Relaxed structures: Pm-3m ScPd3(100) on F-43m TmNiSb(100)

5 cells of ScPd3(100) on 4 of TmNiSb(100), with [02-1] along [01-1]; the film is strained by −0.6% and −0.6% in the plane and +0.8% along its normal. The learned potential PET-MAD placed the film on the substrate, for up to three pairs of terminations. DFT then relaxed up to 6 Å on each side of the interface, with the rest of the substrate held and the rest of the film rigid, and the same atoms of each slab alone.

The interface (32 Ni, 45 Pd, 32 Sb, 15 Sc and 32 Tm atoms), relaxed in r2SCAN+rVV10:
156
Lattice="0 8.8151 0 -8.8151 0 0 0 0 50.4" pbc="T T F"
Ni -4.406 2.207 7.343
Ni -8.814 6.614 7.343
Sb -4.411 0.014 8.535
Sb -4.41 4.398 8.533
Sb -0.003 4.422 8.535
Sb -0.002 8.805 8.533
Tm -6.696 2.208 8.562
Tm -2.122 2.207 8.562
Tm -6.53 6.614 8.562
Tm -2.289 6.615 8.562
Ni -6.611 0.003 10.151
Ni -2.204 0.002 10.151
Ni -6.612 4.41 10.151
Ni -2.203 4.411 10.151
Tm -4.409 0.007 11.724
Sb -6.622 2.205 11.72
Sb -2.198 2.204 11.72
Tm -4.409 4.402 11.724
Tm -0.002 4.415 11.724
Sb -6.606 6.612 11.72
Sb -2.214 6.612 11.72
Tm -0.001 8.809 11.724
Ni -4.408 2.204 13.314
Ni 0 2.204 13.314
Ni -4.408 6.611 13.314
Ni 0 6.611 13.314
Sb -4.408 0 14.873
Sb 0 0 14.873
Tm -6.611 2.204 14.873
Tm -2.204 2.204 14.873
Sb -4.408 4.408 14.873
Sb 0 4.408 14.873
Tm -6.611 6.611 14.873
Tm -2.204 6.611 14.873
Ni -6.611 0 16.431
Ni -2.204 0 16.431
Ni -6.611 4.408 16.431
Ni -2.204 4.408 16.431
Tm -4.408 0 17.989
Tm 0 0 17.989
Sb -6.611 2.204 17.989
Sb -2.204 2.204 17.989
Tm -4.408 4.408 17.989
Tm 0 4.408 17.989
Sb -6.611 6.611 17.989
Sb -2.204 6.611 17.989
Ni -4.408 2.204 19.548
Ni 0 2.204 19.548
Ni -4.408 6.611 19.548
Ni 0 6.611 19.548
Sb -4.408 0 21.106
Sb 0 0 21.106
Tm -6.611 2.204 21.106
Tm -2.204 2.204 21.106
Sb -4.408 4.408 21.106
Sb 0 4.408 21.106
Tm -6.611 6.611 21.106
Tm -2.204 6.611 21.106
Ni -6.611 0 22.664
Ni -2.204 0 22.664
Ni -6.611 4.408 22.664
Ni -2.204 4.408 22.664
Tm -4.408 0 24.223
Tm 0 0 24.223
Sb -6.611 2.204 24.223
Sb -2.204 2.204 24.223
Tm -4.408 4.408 24.223
Tm 0 4.408 24.223
Sb -6.611 6.611 24.223
Sb -2.204 6.611 24.223
Ni -4.408 2.204 25.781
Ni 0 2.204 25.781
Ni -4.408 6.611 25.781
Ni 0 6.611 25.781
Tm -6.607 2.207 27.315
Tm -2.209 2.201 27.314
Tm -6.617 6.61 27.325
Tm -2.199 6.612 27.326
Sb -8.812 -0.001 27.365
Sb -4.403 4.412 27.366
Sb -0.004 4.408 27.366
Sb -4.413 8.811 27.366
Ni -6.608 0.001 28.906
Ni -2.203 0.002 28.875
Ni -6.614 4.405 28.875
Ni -2.208 4.408 28.906
Sb -6.696 2.172 30.374
Sb -2.121 2.235 30.369
Sb -2.257 6.571 30.415
Sb -6.56 6.651 30.411
Tm -4.341 0.151 30.583
Tm -4.475 4.256 30.58
Tm -8.748 4.547 30.596
Tm -0.068 8.676 30.593
Ni -0.004 2.203 31.617
Ni -4.411 6.611 31.645
Pd -4.423 2.204 32.581
Pd -0.009 6.613 32.586
Pd -1.868 1.357 32.992
Pd -6.971 3.058 33
Pd -6.247 5.643 32.975
Pd -2.584 7.583 32.978
Pd -7.923 0.38 33.101
Pd -0.911 4.029 33.097
Pd -3.494 4.813 33.116
Pd -5.341 8.407 33.114
Pd -0.012 2.205 34.935
Pd -3.544 0.453 34.957
Sc -6.146 1.372 35.008
Sc -2.689 3.036 35.008
Pd -5.291 3.958 34.959
Sc -7.941 4.83 35.004
Pd -1.702 5.806 34.959
Sc -4.417 6.613 34.953
Pd -7.133 7.417 34.959
Sc -0.895 8.395 35.005
Pd -7.936 0.444 36.937
Pd -0.9 3.966 36.938
Pd -3.522 4.856 36.929
Pd -5.313 8.368 36.928
Pd -1.769 1.322 36.953
Pd -4.418 2.205 36.964
Pd -7.066 3.087 36.952
Pd -6.172 5.728 36.957
Pd -0.01 6.612 36.987
Pd -2.664 7.497 36.956
Pd -3.537 0.443 38.937
Sc -6.181 1.321 38.915
Pd -0.011 2.206 38.937
Sc -2.655 3.084 38.915
Pd -5.3 3.969 38.937
Sc -7.944 4.848 38.915
Pd -1.774 5.732 38.937
Sc -4.418 6.611 38.915
Pd -7.063 7.495 38.937
Sc -0.891 8.373 38.915
Pd -7.945 0.441 40.939
Pd -1.772 1.323 40.94
Pd -4.418 2.204 40.939
Pd -7.061 3.086 40.94
Pd -0.892 3.967 40.939
Pd -3.535 4.849 40.94
Pd -6.181 5.73 40.939
Pd -0.009 6.612 40.94
Pd -2.655 7.493 40.939
Pd -5.298 8.375 40.94
Pd -3.537 0.441 42.87
Sc -6.18 1.321 42.879
Pd -0.011 2.204 42.87
Sc -2.654 3.084 42.879
Pd -5.3 3.967 42.87
Sc -7.943 4.847 42.879
Pd -1.774 5.73 42.87
Sc -4.417 6.61 42.879
Pd -7.063 7.493 42.87
Sc -0.891 8.373 42.879

The strained slab of Pm-3m ScPd3(100) alone (45 Pd and 15 Sc atoms), relaxed in r2SCAN+rVV10:
60
Lattice="0 8.8151 0 -8.8151 0 0 0 0 23.04" pbc="T T F"
Pd -7.946 0.442 6.597
Pd -1.776 1.323 6.597
Pd -4.42 2.205 6.597
Pd -7.065 3.086 6.597
Pd -0.894 3.968 6.597
Pd -3.539 4.849 6.597
Pd -6.183 5.731 6.597
Pd -0.013 6.612 6.597
Pd -2.657 7.494 6.597
Pd -5.302 8.375 6.597
Pd -3.539 0.442 8.538
Sc -6.183 1.323 8.495
Pd -0.013 2.204 8.538
Sc -2.657 3.086 8.495
Pd -5.302 3.968 8.538
Sc -7.946 4.849 8.495
Pd -1.776 5.731 8.538
Sc -4.42 6.612 8.495
Pd -7.065 7.494 8.538
Sc -0.894 8.375 8.495
Pd -7.946 0.442 10.519
Pd -1.776 1.323 10.519
Pd -4.42 2.205 10.519
Pd -7.065 3.086 10.519
Pd -0.894 3.968 10.519
Pd -3.539 4.849 10.519
Pd -6.183 5.731 10.519
Pd -0.013 6.612 10.519
Pd -2.657 7.494 10.519
Pd -5.302 8.375 10.519
Pd -3.539 0.443 12.492
Sc -6.183 1.321 12.47
Pd -0.013 2.206 12.492
Sc -2.657 3.084 12.47
Pd -5.302 3.969 12.492
Sc -7.946 4.847 12.47
Pd -1.776 5.732 12.492
Sc -4.42 6.61 12.47
Pd -7.065 7.495 12.492
Sc -0.894 8.373 12.47
Pd -7.947 0.441 14.494
Pd -1.774 1.323 14.495
Pd -4.421 2.204 14.494
Pd -7.064 3.086 14.495
Pd -0.895 3.967 14.494
Pd -3.538 4.849 14.495
Pd -6.184 5.73 14.494
Pd -0.011 6.612 14.495
Pd -2.658 7.493 14.494
Pd -5.301 8.375 14.495
Pd -3.539 0.441 16.425
Sc -6.182 1.32 16.434
Pd -0.013 2.204 16.425
Sc -2.656 3.083 16.434
Pd -5.302 3.967 16.425
Sc -7.945 4.846 16.434
Pd -1.776 5.73 16.425
Sc -4.419 6.609 16.434
Pd -7.065 7.493 16.425
Sc -0.893 8.373 16.434

The interface (32 Ni, 45 Pd, 32 Sb, 15 Sc and 32 Tm atoms), relaxed in r2SCAN+rVV10:
156
Lattice="0 8.8151 0 -8.8151 0 0 0 0 50.4" pbc="T T F"
Ni -4.406 2.207 7.243
Ni -8.814 6.614 7.243
Sb -4.411 0.014 8.435
Sb -4.41 4.398 8.433
Sb -0.003 4.422 8.435
Sb -0.002 8.805 8.433
Tm -6.696 2.208 8.462
Tm -2.122 2.207 8.462
Tm -6.53 6.614 8.462
Tm -2.289 6.615 8.462
Ni -6.611 0.003 10.051
Ni -2.204 0.002 10.051
Ni -6.612 4.41 10.051
Ni -2.203 4.411 10.051
Tm -4.409 0.007 11.624
Sb -6.622 2.205 11.62
Sb -2.198 2.204 11.62
Tm -4.409 4.402 11.624
Tm -0.002 4.415 11.624
Sb -6.606 6.612 11.62
Sb -2.214 6.612 11.62
Tm -0.001 8.809 11.624
Ni -4.408 2.204 13.214
Ni 0 2.204 13.214
Ni -4.408 6.611 13.214
Ni 0 6.611 13.214
Sb -4.408 0 14.773
Sb 0 0 14.773
Tm -6.611 2.204 14.773
Tm -2.204 2.204 14.773
Sb -4.408 4.408 14.773
Sb 0 4.408 14.773
Tm -6.611 6.611 14.773
Tm -2.204 6.611 14.773
Ni -6.611 0 16.331
Ni -2.204 0 16.331
Ni -6.611 4.408 16.331
Ni -2.204 4.408 16.331
Tm -4.408 0 17.889
Tm 0 0 17.889
Sb -6.611 2.204 17.889
Sb -2.204 2.204 17.889
Tm -4.408 4.408 17.889
Tm 0 4.408 17.889
Sb -6.611 6.611 17.889
Sb -2.204 6.611 17.889
Ni -4.408 2.204 19.448
Ni 0 2.204 19.448
Ni -4.408 6.611 19.448
Ni 0 6.611 19.448
Sb -4.408 0 21.006
Sb 0 0 21.006
Tm -6.611 2.204 21.006
Tm -2.204 2.204 21.006
Sb -4.408 4.408 21.006
Sb 0 4.408 21.006
Tm -6.611 6.611 21.006
Tm -2.204 6.611 21.006
Ni -6.611 0 22.564
Ni -2.204 0 22.564
Ni -6.611 4.408 22.564
Ni -2.204 4.408 22.564
Tm -4.408 0 24.123
Tm 0 0 24.123
Sb -6.611 2.204 24.123
Sb -2.204 2.204 24.123
Tm -4.408 4.408 24.123
Tm 0 4.408 24.123
Sb -6.611 6.611 24.123
Sb -2.204 6.611 24.123
Ni -4.408 2.204 25.681
Ni 0 2.204 25.681
Ni -4.408 6.611 25.681
Ni 0 6.611 25.681
Tm -6.608 2.196 27.235
Tm -2.208 2.21 27.234
Sb -4.41 4.413 27.229
Tm -6.616 6.61 27.248
Tm -2.2 6.612 27.248
Sb -4.406 8.809 27.23
Sb -8.808 0 27.253
Sb -0.008 4.406 27.253
Ni -6.595 0.007 28.797
Ni -2.191 0.007 28.758
Ni -6.626 4.399 28.758
Ni -2.221 4.399 28.797
Tm -4.318 0.091 30.319
Tm -4.499 4.313 30.318
Sb -6.649 2.157 30.351
Sb -2.169 2.248 30.35
Tm -8.8 4.499 30.413
Sb -6.608 6.615 30.401
Sb -2.21 6.604 30.402
Tm -0.017 8.72 30.413
Ni -0.002 2.202 31.635
Ni -4.41 6.609 31.601
Pd -4.413 2.2 32.452
Pd -6.18 5.644 33.09
Pd -2.644 7.574 33.091
Pd -8.013 0.378 33.229
Pd -0.812 4.025 33.228
Sc -0.005 6.609 33.224
Sc -1.837 1.343 33.285
Sc -6.986 3.059 33.286
Sc -3.417 4.859 33.385
Sc -5.409 8.359 33.384
Pd -3.563 0.449 35.117
Pd -6.153 1.335 35.148
Pd -2.672 3.067 35.147
Pd -5.262 3.953 35.118
Pd -4.413 6.609 35.135
Pd -0.005 2.201 35.169
Pd -7.92 4.849 35.169
Pd -1.748 5.76 35.173
Pd -7.078 7.457 35.173
Pd -0.905 8.368 35.17
Pd -7.93 0.443 37.146
Pd -4.413 2.201 37.147
Pd -0.896 3.959 37.146
Pd -6.162 5.714 37.148
Pd -2.663 7.503 37.148
Sc -1.764 1.314 37.201
Sc -7.062 3.088 37.201
Sc -3.534 4.851 37.202
Sc -0.005 6.609 37.214
Sc -5.292 8.366 37.202
Pd -3.532 0.438 39.129
Pd -6.176 1.32 39.13
Pd -0.006 2.2 39.129
Pd -2.65 3.083 39.13
Pd -5.295 3.963 39.129
Pd -7.939 4.846 39.13
Pd -1.769 5.726 39.129
Pd -4.413 6.609 39.13
Pd -7.058 7.49 39.129
Pd -0.886 8.372 39.13
Pd -7.939 0.439 41.102
Pd -4.413 2.202 41.102
Pd -0.887 3.965 41.102
Pd -6.176 5.728 41.102
Pd -2.65 7.491 41.102
Sc -1.767 1.319 41.173
Sc -7.056 3.082 41.173
Sc -3.53 4.845 41.173
Sc -0.004 6.608 41.173
Sc -5.293 8.371 41.173
Pd -3.533 0.437 43.047
Pd -6.176 1.319 43.047
Pd -0.007 2.2 43.047
Pd -2.65 3.082 43.047
Pd -5.296 3.963 43.047
Pd -7.939 4.845 43.047
Pd -1.77 5.726 43.047
Pd -4.413 6.608 43.047
Pd -7.059 7.489 43.047
Pd -0.887 8.371 43.047

The strained slab of Pm-3m ScPd3(100) alone (45 Pd and 15 Sc atoms), relaxed in r2SCAN+rVV10:
60
Lattice="0 8.8151 0 -8.8151 0 0 0 0 23.04" pbc="T T F"
Pd -7.941 0.436 6.586
Pd -4.415 2.199 6.586
Pd -0.889 3.962 6.586
Pd -6.178 5.725 6.586
Pd -2.652 7.488 6.586
Sc -1.77 1.317 6.682
Sc -7.06 3.08 6.682
Sc -3.534 4.843 6.682
Sc -0.007 6.607 6.682
Sc -5.296 8.37 6.682
Pd -3.534 0.436 8.53
Pd -6.178 1.317 8.53
Pd -0.007 2.199 8.53
Pd -2.652 3.081 8.53
Pd -5.297 3.962 8.53
Pd -7.941 4.844 8.53
Pd -1.77 5.725 8.53
Pd -4.415 6.607 8.53
Pd -7.06 7.488 8.53
Pd -0.889 8.37 8.53
Pd -7.941 0.436 10.535
Pd -4.415 2.199 10.535
Pd -0.889 3.962 10.535
Pd -6.178 5.725 10.535
Pd -2.652 7.488 10.535
Sc -1.771 1.317 10.584
Sc -7.06 3.081 10.584
Sc -3.534 4.844 10.584
Sc -0.008 6.607 10.584
Sc -5.297 8.37 10.584
Pd -3.534 0.436 12.515
Pd -6.178 1.318 12.516
Pd -0.008 2.199 12.515
Pd -2.652 3.081 12.516
Pd -5.297 3.962 12.515
Pd -7.941 4.844 12.516
Pd -1.771 5.725 12.515
Pd -4.415 6.607 12.516
Pd -7.06 7.488 12.515
Pd -0.889 8.37 12.516
Pd -7.942 0.437 14.489
Pd -4.416 2.2 14.489
Pd -0.889 3.963 14.489
Pd -6.179 5.726 14.489
Pd -2.653 7.489 14.489
Sc -1.77 1.317 14.559
Sc -7.059 3.08 14.559
Sc -3.533 4.843 14.559
Sc -0.007 6.606 14.559
Sc -5.296 8.369 14.559
Pd -3.535 0.435 16.433
Pd -6.178 1.317 16.433
Pd -0.009 2.198 16.433
Pd -2.652 3.08 16.433
Pd -5.298 3.961 16.433
Pd -7.941 4.843 16.433
Pd -1.772 5.724 16.433
Pd -4.415 6.606 16.433
Pd -7.061 7.487 16.433
Pd -0.889 8.369 16.433
